Relaxed point defects in Bi2Ru2O7 (Fd-3m)

Each is one defect in a periodic cell, named by the atoms that it adds and removes. Nearby atoms may have rearranged, and its site needn't be the most stable one. Unless it was free, the lattice is the bulk crystal's, which may come from another functional.

One O vacancy (Bi16O55Ru16), relaxed in r2SCAN:
87
Lattice="0 -10.3325 0 0 0 10.3325 -10.333 0 0" pbc="T T T"
Bi -7.837 -2.432 0.023
Ru -0.037 -0.011 0.008
Bi -2.565 -7.65 0.213
O -6.487 -6.407 0.712
O -1.358 -1.242 0.788
O -3.793 -5.944 1.234
O -1.741 -3.892 1.244
O -0.812 -8.984 1.258
O -5.994 -3.936 1.339
O -3.88 -1.774 1.285
O -9.043 -0.808 1.269
O -6.925 -8.991 1.36
O -8.948 -6.932 1.365
O -8.873 -4.002 1.443
O -4.033 -8.953 1.471
O -6.501 -1.324 1.743
O -1.275 -6.456 1.767
Bi -7.551 -5.32 2.357
Ru -10.309 -7.754 2.577
Ru -2.564 -5.146 2.564
Ru -5.2 -2.565 2.567
Bi -2.657 -0.161 2.557
Ru -7.766 -0.038 2.573
Bi -5.364 -8.009 2.764
Bi -10.21 -2.674 2.789
O -3.955 -3.934 3.347
O -9.063 -9.095 3.377
O -6.376 -9.658 3.814
O -8.578 -1.349 3.849
O -4.302 -1.28 3.824
O -1.24 -8.555 3.897
O -3.359 -6.379 3.926
O -1.309 -4.327 3.866
O -6.423 -3.344 3.936
O -1.265 -1.29 3.944
O -9.556 -6.512 3.966
O -3.904 -9.004 4.337
O -9.118 -3.84 4.41
Bi -5.084 -5.157 4.814
Bi -10.327 -10.123 5.069
Ru -2.565 -7.753 5.165
Bi -7.816 -7.359 5.226
Ru -0.053 -5.156 5.184
Ru -7.765 -2.594 5.199
Ru -5.116 -0.047 5.182
Bi -2.469 -2.533 5.353
O -1.334 -6.43 5.987
O -6.441 -1.312 6.006
O -8.867 -8.79 6.307
O -4.044 -4.086 6.256
O -1.754 -9.075 6.412
O -9.015 -5.939 6.429
O -0.845 -3.829 6.449
O -3.814 -0.786 6.425
O -5.961 -9.124 6.489
O -3.862 -6.974 6.478
O -6.949 -3.85 6.537
O -9.018 -1.831 6.482
O -6.551 -6.539 7.017
O -1.315 -1.327 6.989
Bi -7.602 -10.277 7.578
Bi -2.717 -5.365 7.663
Bi -5.308 -2.774 7.7
Ru -2.566 -10.321 7.75
Ru -5.18 -7.775 7.754
Ru -7.754 -5.166 7.804
Ru -10.312 -2.573 7.764
Bi -10.28 -7.819 7.932
O -3.912 -9.066 8.529
O -9.036 -3.886 8.576
O -1.266 -9.535 9.006
O -6.489 -8.619 9.022
O -8.613 -6.51 9.028
O -4.344 -6.438 8.994
O -6.404 -4.358 9.018
O -6.453 -1.298 8.986
O -1.313 -6.457 9.09
O -1.222 -3.35 9.087
O -9.541 -1.337 9.108
O -3.375 -1.223 9.088
O -3.852 -3.858 9.534
O -9.092 -9.029 9.557
Bi -5.062 -0.004 10.185
Ru -7.759 -7.775 10.323
Ru -5.116 -5.151 10.31
Bi -0.093 -5.011 10.303
Ru -2.572 -2.569 10.313
